Relaxed structures from a DFT study of these cases:
- S in place of one Si atom in the top plane of the Si-terminated PtSi(011) surface; axes b < a < c
- S in place of one Si atom 1.9 Å below the Si-terminated PtSi(011) surface; axes b < a < c
- S in place of one Si atom 3.1 Å below the Si-terminated PtSi(011) surface; axes b < a < c
- S in place of one Si atom 5.1 Å below the Si-terminated PtSi(011) surface; axes b < a < c

They can include metastable forms, forms that only their symmetry keeps from distorting, and reference structures, such as a clean host or a free molecule. Many lattices were held, and may come from another functional. Learned potentials proposed many of the starting structures, and made any amorphous part.

A slab (32 Pt, 1 S and 31 Si atoms), relaxed in rev-vdW-DF2 with the first 20 atoms held:
64
Lattice="8.9815 0 0 -1.863 8.7861 0 0 0 24.9" pbc="T T F"
Si 0.197 2.176 5.5
Si 5.962 3.749 5.5
Si 3.756 6.569 5.5
Si 0.54 8.143 5.5
Pt 2.426 1.629 6.359
Pt 6.959 1.682 6.359
Pt 5.985 6.022 6.359
Pt 1.537 6.075 6.359
Pt -0.69 4.241 6.709
Pt 3.758 4.189 6.709
Pt -1.664 8.582 6.709
Pt 2.869 8.634 6.709
Si 4.755 2.121 7.567
Si 1.539 3.695 7.567
Si -0.667 6.514 7.567
Si 5.098 8.088 7.567
Si 1.659 0.991 8.597
Si 7.425 2.565 8.597
Si 5.218 5.384 8.597
Si 2.002 6.958 8.597
Pt 3.854 0.458 9.52
Pt 8.402 0.512 9.506
Pt 2.971 4.912 9.519
Pt 7.423 4.866 9.508
Pt 5.193 3.045 9.789
Pt 0.727 3.078 9.808
Pt -0.234 7.43 9.82
Pt 4.279 7.463 9.79
Si 6.168 0.952 10.61
Si 2.972 2.554 10.63
Si 6.525 6.958 10.643
Si 0.747 5.35 10.654
Si -0.141 1.403 11.737
Si 6.627 4.241 11.726
Si 3.418 5.829 11.736
Si 1.186 8.618 11.741
Pt -0.144 3.685 12.639
Pt 4.391 3.753 12.583
Pt 3.412 8.102 12.612
Pt -1.023 8.142 12.688
Pt 2.153 1.906 12.816
Pt 6.614 1.884 12.78
Pt 5.715 6.309 12.839
Pt 1.206 6.263 12.859
Si 4.406 1.457 13.714
Si 2.132 4.156 13.733
Si -1.023 5.804 13.728
Si 5.674 8.588 13.749
Si 8.006 3.138 14.935
Si 4.792 4.737 14.862
Si 2.609 7.541 14.928
Si 1.241 0.346 14.954
Pt 5.72 2.607 15.575
Pt 1.314 2.677 15.648
Pt 0.351 6.997 15.585
Pt 4.855 7.092 15.621
Pt 3.5 0.857 15.82
Pt 7.988 0.883 15.825
Pt 2.574 5.208 15.815
Pt 7.05 5.209 15.836
Si 5.757 0.334 16.758
Si 3.556 3.147 16.804
Si 0.332 4.733 16.766
S 7.15 7.382 16.904

A slab (32 Pt, 1 S and 31 Si atoms), relaxed in rev-vdW-DF2 with the first 20 atoms held:
64
Lattice="8.9815 0 0 -1.863 8.7861 0 0 0 24.9" pbc="T T F"
Si 0.197 2.176 5.5
Si 5.962 3.749 5.5
Si 3.756 6.569 5.5
Si 0.54 8.143 5.5
Pt 2.426 1.629 6.359
Pt 6.959 1.682 6.359
Pt 5.985 6.022 6.359
Pt 1.537 6.075 6.359
Pt -0.69 4.241 6.709
Pt 3.758 4.189 6.709
Pt -1.664 8.582 6.709
Pt 2.869 8.634 6.709
Si 4.755 2.121 7.567
Si 1.539 3.695 7.567
Si -0.667 6.514 7.567
Si 5.098 8.088 7.567
Si 1.659 0.991 8.597
Si 7.425 2.565 8.597
Si 5.218 5.384 8.597
Si 2.002 6.958 8.597
Pt 3.851 0.465 9.533
Pt 8.399 0.519 9.519
Pt 2.974 4.904 9.501
Pt 7.425 4.86 9.501
Pt 5.193 3.041 9.794
Pt 0.728 3.066 9.807
Pt -0.226 7.438 9.796
Pt 4.28 7.469 9.79
Si 6.165 0.955 10.628
Si 0.744 5.342 10.605
Si 6.534 6.964 10.617
Si 2.975 2.562 10.654
Si 6.63 4.258 11.729
Si 3.412 5.823 11.728
Si -0.141 1.411 11.758
Si 1.191 8.637 11.76
Pt -0.15 3.702 12.636
Pt 4.412 3.771 12.617
Pt 3.407 8.114 12.632
Pt -1.019 8.154 12.677
Pt 2.142 1.928 12.823
Pt 6.616 1.883 12.797
Pt 1.189 6.256 12.765
Pt 5.701 6.345 12.772
Si 4.381 1.457 13.72
Si 2.132 4.183 13.73
Si -1.058 5.848 13.731
Si 5.719 8.587 13.736
Si 7.96 3.194 14.926
Si 4.812 4.771 14.92
Si 2.554 7.528 14.905
Si 1.125 0.244 15.184
Pt 0.339 6.963 15.496
Pt 4.802 7.129 15.509
Pt 5.646 2.591 15.552
Pt 1.26 2.687 15.663
Pt 3.443 0.825 15.825
Pt 7.925 0.935 15.75
Pt 2.561 5.206 15.837
Pt 7.072 5.23 15.804
Si 5.766 0.309 16.663
Si 3.521 3.133 16.706
Si 0.325 4.814 16.743
S 7.938 4.874 18.281

A slab (32 Pt, 1 S and 31 Si atoms), relaxed in rev-vdW-DF2 with the first 20 atoms held:
64
Lattice="8.9815 0 0 -1.863 8.7861 0 0 0 24.9" pbc="T T F"
Si 0.197 2.176 5.5
Si 5.962 3.749 5.5
Si 3.756 6.569 5.5
Si 0.54 8.143 5.5
Pt 2.426 1.629 6.359
Pt 6.959 1.682 6.359
Pt 5.985 6.022 6.359
Pt 1.537 6.075 6.359
Pt -0.69 4.241 6.709
Pt 3.758 4.189 6.709
Pt -1.664 8.582 6.709
Pt 2.869 8.634 6.709
Si 4.755 2.121 7.567
Si 1.539 3.695 7.567
Si -0.667 6.514 7.567
Si 5.098 8.088 7.567
Si 1.659 0.991 8.597
Si 7.425 2.565 8.597
Si 5.218 5.384 8.597
Si 2.002 6.958 8.597
Pt 8.39 0.518 9.506
Pt 2.975 4.912 9.517
Pt 7.417 4.861 9.542
Pt 3.861 0.473 9.555
Pt -0.218 7.442 9.731
Pt 5.186 3.049 9.795
Pt 0.721 3.079 9.809
Pt 4.285 7.47 9.815
Si 6.166 0.962 10.634
Si 2.965 2.566 10.641
Si 0.74 5.359 10.627
Si 6.53 6.949 10.644
Si -0.147 1.44 11.75
Si 3.406 5.843 11.74
Si 6.629 4.241 11.76
Si 1.165 8.627 11.768
Pt -1.128 8.075 12.432
Pt 4.379 3.776 12.625
Pt -0.13 3.71 12.666
Pt 3.413 8.105 12.672
Pt 2.151 1.92 12.786
Pt 6.609 1.902 12.802
Pt 1.181 6.303 12.802
Pt 5.699 6.274 12.873
Si 4.397 1.474 13.744
Si 2.109 4.188 13.746
Si 5.692 8.585 13.721
Si -0.988 5.914 13.77
Si 4.809 4.765 14.899
Si 8.059 3.185 14.962
Si 2.585 7.589 14.969
S 1.331 0.457 15.159
Pt 5.766 2.663 15.611
Pt 0.348 6.962 15.708
Pt 4.872 7.093 15.655
Pt 7.94 0.875 15.831
Pt 1.359 2.775 15.796
Pt 2.588 5.266 15.818
Pt 7.053 5.264 15.846
Pt 3.578 0.943 15.926
Si 5.791 0.357 16.845
Si 3.666 3.28 16.859
Si 0.322 4.788 16.86
Si 7.03 7.514 16.877

A slab (32 Pt, 1 S and 31 Si atoms), relaxed in rev-vdW-DF2 with the first 20 atoms held:
64
Lattice="8.9815 0 0 -1.863 8.7861 0 0 0 24.9" pbc="T T F"
Si 0.197 2.176 5.5
Si 5.962 3.749 5.5
Si 3.756 6.569 5.5
Si 0.54 8.143 5.5
Pt 2.426 1.629 6.359
Pt 6.959 1.682 6.359
Pt 5.985 6.022 6.359
Pt 1.537 6.075 6.359
Pt -0.69 4.241 6.709
Pt 3.758 4.189 6.709
Pt -1.664 8.582 6.709
Pt 2.869 8.634 6.709
Si 4.755 2.121 7.567
Si 1.539 3.695 7.567
Si -0.667 6.514 7.567
Si 5.098 8.088 7.567
Si 1.659 0.991 8.597
Si 7.425 2.565 8.597
Si 5.218 5.384 8.597
Si 2.002 6.958 8.597
Pt 3.852 0.476 9.545
Pt 8.4 0.526 9.524
Pt 2.976 4.907 9.516
Pt 7.414 4.862 9.525
Pt -0.206 7.433 9.746
Pt 5.191 3.032 9.803
Pt 0.724 3.077 9.796
Pt 4.284 7.473 9.79
Si 0.75 5.358 10.636
Si 6.536 6.961 10.63
Si 6.167 0.953 10.658
Si 2.963 2.564 10.655
Si 6.577 4.247 11.736
Si 3.408 5.828 11.741
Si -0.163 1.436 11.768
Si 1.178 8.651 11.777
Pt -1.075 8.101 12.473
Pt -0.198 3.738 12.586
Pt 4.365 3.755 12.625
Pt 3.414 8.119 12.617
Pt 2.094 1.933 12.799
Pt 6.593 1.865 12.848
Pt 1.208 6.267 12.826
Pt 5.695 6.306 12.821
Si 4.32 1.45 13.747
Si -1.013 5.962 13.732
Si 5.807 8.593 13.723
Si 2.061 4.126 13.79
Si 7.997 3.223 14.897
Si 4.783 4.814 14.867
Si 2.544 7.58 14.887
Pt 0.322 7.041 15.546
Pt 4.801 7.182 15.484
Pt 5.665 2.681 15.59
Pt 7.934 0.982 15.729
Pt 1.261 2.743 15.745
Pt 7.051 5.262 15.744
Pt 2.571 5.266 15.809
Pt 3.504 0.861 15.889
Si 1.085 0.203 16.216
Si 5.813 0.37 16.649
Si 0.284 4.896 16.701
Si 3.634 3.3 16.912
S 2.016 1.403 17.86

A slab (32 Pt, 1 S and 31 Si atoms), relaxed in rev-vdW-DF2 with the first 20 atoms held:
64
Lattice="8.9815 0 0 -1.863 8.7861 0 0 0 24.9" pbc="T T F"
Si 0.197 2.176 5.5
Si 5.962 3.749 5.5
Si 3.756 6.569 5.5
Si 0.54 8.143 5.5
Pt 2.426 1.629 6.359
Pt 6.959 1.682 6.359
Pt 5.985 6.022 6.359
Pt 1.537 6.075 6.359
Pt -0.69 4.241 6.709
Pt 3.758 4.189 6.709
Pt -1.664 8.582 6.709
Pt 2.869 8.634 6.709
Si 4.755 2.121 7.567
Si 1.539 3.695 7.567
Si -0.667 6.514 7.567
Si 5.098 8.088 7.567
Si 1.659 0.991 8.597
Si 7.425 2.565 8.597
Si 5.218 5.384 8.597
Si 2.002 6.958 8.597
Pt 3.866 0.463 9.52
Pt 8.405 0.515 9.514
Pt 2.966 4.912 9.504
Pt 7.413 4.859 9.508
Pt 5.181 3.035 9.791
Pt 0.719 3.085 9.795
Pt -0.225 7.44 9.811
Pt 4.289 7.461 9.808
Si 6.163 0.944 10.627
Si 2.965 2.556 10.65
Si 0.738 5.349 10.645
Si 6.533 6.947 10.659
Si -0.115 1.429 11.73
Si 6.641 4.258 11.724
Si 3.418 5.812 11.73
Si 1.182 8.596 11.734
Pt 4.392 3.8 12.592
Pt 3.398 8.014 12.643
Pt -1.041 8.113 12.642
Pt -0.144 3.739 12.66
Pt 2.065 1.875 12.788
Pt 6.711 1.886 12.764
Pt 1.204 6.233 12.842
Pt 5.75 6.291 12.873
S 4.463 1.484 13.723
Si 2.143 4.13 13.749
Si 5.67 8.562 13.735
Si -1.001 5.835 13.787
Si 1.262 0.322 14.95
Si 4.794 4.684 14.938
Si 7.987 3.105 14.962
Si 2.555 7.511 14.981
Pt 1.306 2.639 15.638
Pt 4.858 7.033 15.648
Pt 0.293 6.958 15.658
Pt 7.965 0.803 15.834
Pt 5.738 2.596 15.778
Pt 2.546 5.197 15.841
Pt 7.044 5.202 15.871
Pt 3.47 0.808 16.02
Si 5.727 0.26 16.776
Si 3.513 3.127 16.841
Si 0.315 4.668 16.797
Si 7.083 7.513 16.814

A slab (32 Pt, 1 S and 31 Si atoms), relaxed in rev-vdW-DF2 with the first 20 atoms held:
64
Lattice="8.9815 0 0 -1.863 8.7861 0 0 0 24.9" pbc="T T F"
Si 0.197 2.176 5.5
Si 5.962 3.749 5.5
Si 3.756 6.569 5.5
Si 0.54 8.143 5.5
Pt 2.426 1.629 6.359
Pt 6.959 1.682 6.359
Pt 5.985 6.022 6.359
Pt 1.537 6.075 6.359
Pt -0.69 4.241 6.709
Pt 3.758 4.189 6.709
Pt -1.664 8.582 6.709
Pt 2.869 8.634 6.709
Si 4.755 2.121 7.567
Si 1.539 3.695 7.567
Si -0.667 6.514 7.567
Si 5.098 8.088 7.567
Si 1.659 0.991 8.597
Si 7.425 2.565 8.597
Si 5.218 5.384 8.597
Si 2.002 6.958 8.597
Pt 3.85 0.459 9.546
Pt 8.388 0.528 9.509
Pt 2.976 4.91 9.525
Pt 7.418 4.871 9.55
Pt 5.211 3.029 9.729
Pt 0.712 3.075 9.809
Pt -0.223 7.441 9.765
Pt 4.293 7.477 9.816
Si 2.952 2.519 10.64
Si 0.74 5.356 10.621
Si 6.133 0.957 10.669
Si 6.543 6.978 10.664
Si -0.178 1.502 11.737
Si 3.424 5.943 11.741
Si 6.576 4.302 11.768
Si 1.273 8.769 11.874
Pt 4.221 3.792 12.311
Pt -1.036 8.187 12.553
Pt -0.199 3.786 12.749
Pt 1.185 6.312 12.741
Pt 3.451 8.136 12.671
Pt 2.015 1.942 12.822
Pt 6.639 1.917 12.771
Pt 5.733 6.369 12.835
Si 2.158 4.227 13.702
Si -1.029 5.919 13.76
Si 5.69 8.657 13.766
S 5.002 2.844 14.348
Si 1.386 0.423 14.819
Si 2.721 7.636 14.932
Si 8.17 3.203 15.129
Pt 0.435 7.01 15.52
Pt 1.515 2.724 15.734
Si 5.088 4.664 15.654
Pt 4.993 7.152 15.746
Pt 2.761 5.299 15.763
Pt 8.178 0.898 15.865
Pt 7.307 5.341 16.007
Pt 3.494 0.667 16.07
Si 5.806 0.424 16.729
Pt 6.268 2.745 16.782
Si 0.603 4.811 16.791
Si 7.329 7.668 16.758
Si 3.771 2.86 16.85

A slab (32 Pt, 1 S and 31 Si atoms), relaxed in rev-vdW-DF2 with the first 20 atoms held:
64
Lattice="8.9815 0 0 -1.863 8.7861 0 0 0 24.9" pbc="T T F"
Si 0.197 2.176 5.5
Si 5.962 3.749 5.5
Si 3.756 6.569 5.5
Si 0.54 8.143 5.5
Pt 2.426 1.629 6.359
Pt 6.959 1.682 6.359
Pt 5.985 6.022 6.359
Pt 1.537 6.075 6.359
Pt -0.69 4.241 6.709
Pt 3.758 4.189 6.709
Pt -1.664 8.582 6.709
Pt 2.869 8.634 6.709
Si 4.755 2.121 7.567
Si 1.539 3.695 7.567
Si -0.667 6.514 7.567
Si 5.098 8.088 7.567
Si 1.659 0.991 8.597
Si 7.425 2.565 8.597
Si 5.218 5.384 8.597
Si 2.002 6.958 8.597
Pt 3.921 0.579 9.378
Pt 2.971 4.913 9.542
Pt 7.419 4.862 9.53
Pt 8.402 0.508 9.571
Pt -0.202 7.431 9.709
Pt 0.718 3.086 9.781
Pt 5.219 3.072 9.832
Pt 4.26 7.48 9.789
Si 2.972 2.558 10.595
Si 6.535 6.965 10.615
Si 6.136 0.943 10.667
Si 0.734 5.357 10.684
Si 6.582 4.218 11.727
Si -0.177 1.379 11.802
Si 3.402 5.844 11.755
S 1.013 8.495 11.781
Pt -0.193 3.691 12.598
Pt 4.357 3.774 12.675
Pt 3.458 8.129 12.667
Pt 2.141 1.944 12.764
Pt 5.715 6.274 12.775
Pt 6.59 1.894 12.861
Pt 1.236 6.198 12.946
Pt -1.169 8.191 12.969
Si 4.369 1.465 13.777
Si 2.077 4.1 13.784
Si -1.058 5.783 13.779
Si 5.57 8.537 13.842
Si 7.932 3.11 14.946
Si 4.723 4.711 14.95
Si 2.513 7.524 14.946
Si 1.15 0.35 15.14
Pt 5.651 2.581 15.675
Pt 1.234 2.677 15.704
Pt 0.228 6.955 15.662
Pt 4.791 7.034 15.691
Pt 3.419 0.837 15.862
Pt 7.86 0.834 15.934
Pt 2.472 5.214 15.853
Pt 6.965 5.201 15.86
Si 3.479 3.145 16.832
Si 7.002 7.483 16.839
Si 5.632 0.3 16.871
Si 0.231 4.71 16.851
